Relaxed point defects in Mn4Si7 (P-4c2)

Each is one defect in a periodic cell, named by the atoms that it adds and removes. Nearby atoms may have rearranged, and its site needn't be the most stable one. Unless it was free, the lattice is the bulk crystal's, which may come from another functional.

One interstitial Si atom (Mn32Si57, net moment 0.1 μB), relaxed in r2SCAN with the lattice free:
89
Lattice="-5.5402 -5.5389 0.0058 -5.4768 5.4755 0.0027 0.1082 16.5264 -17.1933" pbc="T T T"
Mn -5.391 16.49 -16.989
Mn -5.454 10.993 -16.945
Si -7.328 12.737 -16.845
Si -9.027 14.738 -16.843
Si -3.539 14.721 -16.824
Si -7.255 18.244 -16.828
Mn -5.419 13.735 -15.954
Mn -5.382 19.25 -15.95
Si -3.728 11.856 -15.677
Si -1.604 15.645 -15.667
Si -7.064 15.625 -15.645
Si -3.732 17.361 -15.641
Mn -8.17 13.725 -14.834
Mn -2.663 13.75 -14.821
Si -6.276 12.174 -14.456
Si -4.589 9.775 -14.431
Si -4.556 15.242 -14.392
Si -6.245 17.754 -14.378
Mn -8.192 10.966 -13.699
Mn -2.673 11.004 -13.71
Si -6.913 9.078 -13.056
Si -3.969 12.891 -13.074
Si -9.441 12.871 -13.039
Si -6.89 14.576 -13.049
Mn -5.432 10.986 -12.605
Mn -5.399 16.493 -12.591
Si -9.047 9.862 -11.76
Si -3.54 9.895 -11.784
Si -7.317 12.085 -11.787
Si -1.819 12.106 -11.766
Mn -5.451 8.23 -11.475
Mn -5.41 13.743 -11.474
Si -4.493 6.349 -10.567
Si -6.44 10.103 -10.591
Si -0.89 10.149 -10.57
Si -4.418 11.873 -10.592
Mn -8.199 8.218 -10.386
Mn -2.692 8.249 -10.417
Si -4.547 9.167 -9.455
Si -6.312 12.81 -9.456
Si -6.37 7.324 -9.376
Si -10.031 9.104 -9.373
Mn -8.18 10.984 -9.396
Mn -2.678 10.989 -9.405
Mn -5.423 10.989 -8.463
Mn -5.459 5.48 -8.417
Si -3.667 7.301 -8.296
Si -1.713 9.207 -8.285
Si -9.049 7.215 -8.195
Si -7.331 9.218 -8.204
Mn -5.462 2.677 -7.293
Si -1.815 6.362 -7.254
Mn -5.455 8.269 -7.309
Si -3.571 10.146 -7.226
Si -3.843 4.622 -6.975
Si -7.042 6.341 -6.933
Mn -8.188 8.226 -6.171
Mn -2.691 8.251 -6.234
Si -5.438 11.025 -6.189
Si -6.335 4.113 -5.652
Si -4.584 6.818 -5.69
Si -4.62 1.86 -5.162
Si -6.256 9.088 -5.205
Mn -8.302 5.454 -5.104
Mn -2.584 5.52 -5.144
Si -7.146 1.902 -4.271
Si -9.317 3.513 -4.279
Si -3.787 3.8 -4.199
Si -7.225 7.249 -4.152
Mn -5.484 -0.085 -3.924
Mn -5.518 5.518 -3.936
Si -7.354 4.453 -3.098
Si -3.597 6.502 -3.146
Si -3.642 0.906 -2.976
Si -1.844 4.567 -3.013
Mn -5.455 2.715 -2.908
Mn -5.479 8.246 -2.931
Si -4.571 -0.972 -1.89
Si -6.409 0.881 -1.903
Si -0.955 0.881 -1.897
Mn -8.246 2.701 -1.885
Mn -2.735 2.747 -1.92
Si -4.555 4.635 -1.906
Si -4.581 -3.705 -0.804
Si -6.477 -1.89 -0.777
Mn -2.775 -0.061 -0.802
Mn -8.234 -0.01 -0.842
Si -4.528 1.83 -0.764
Si -6.433 3.628 -0.789
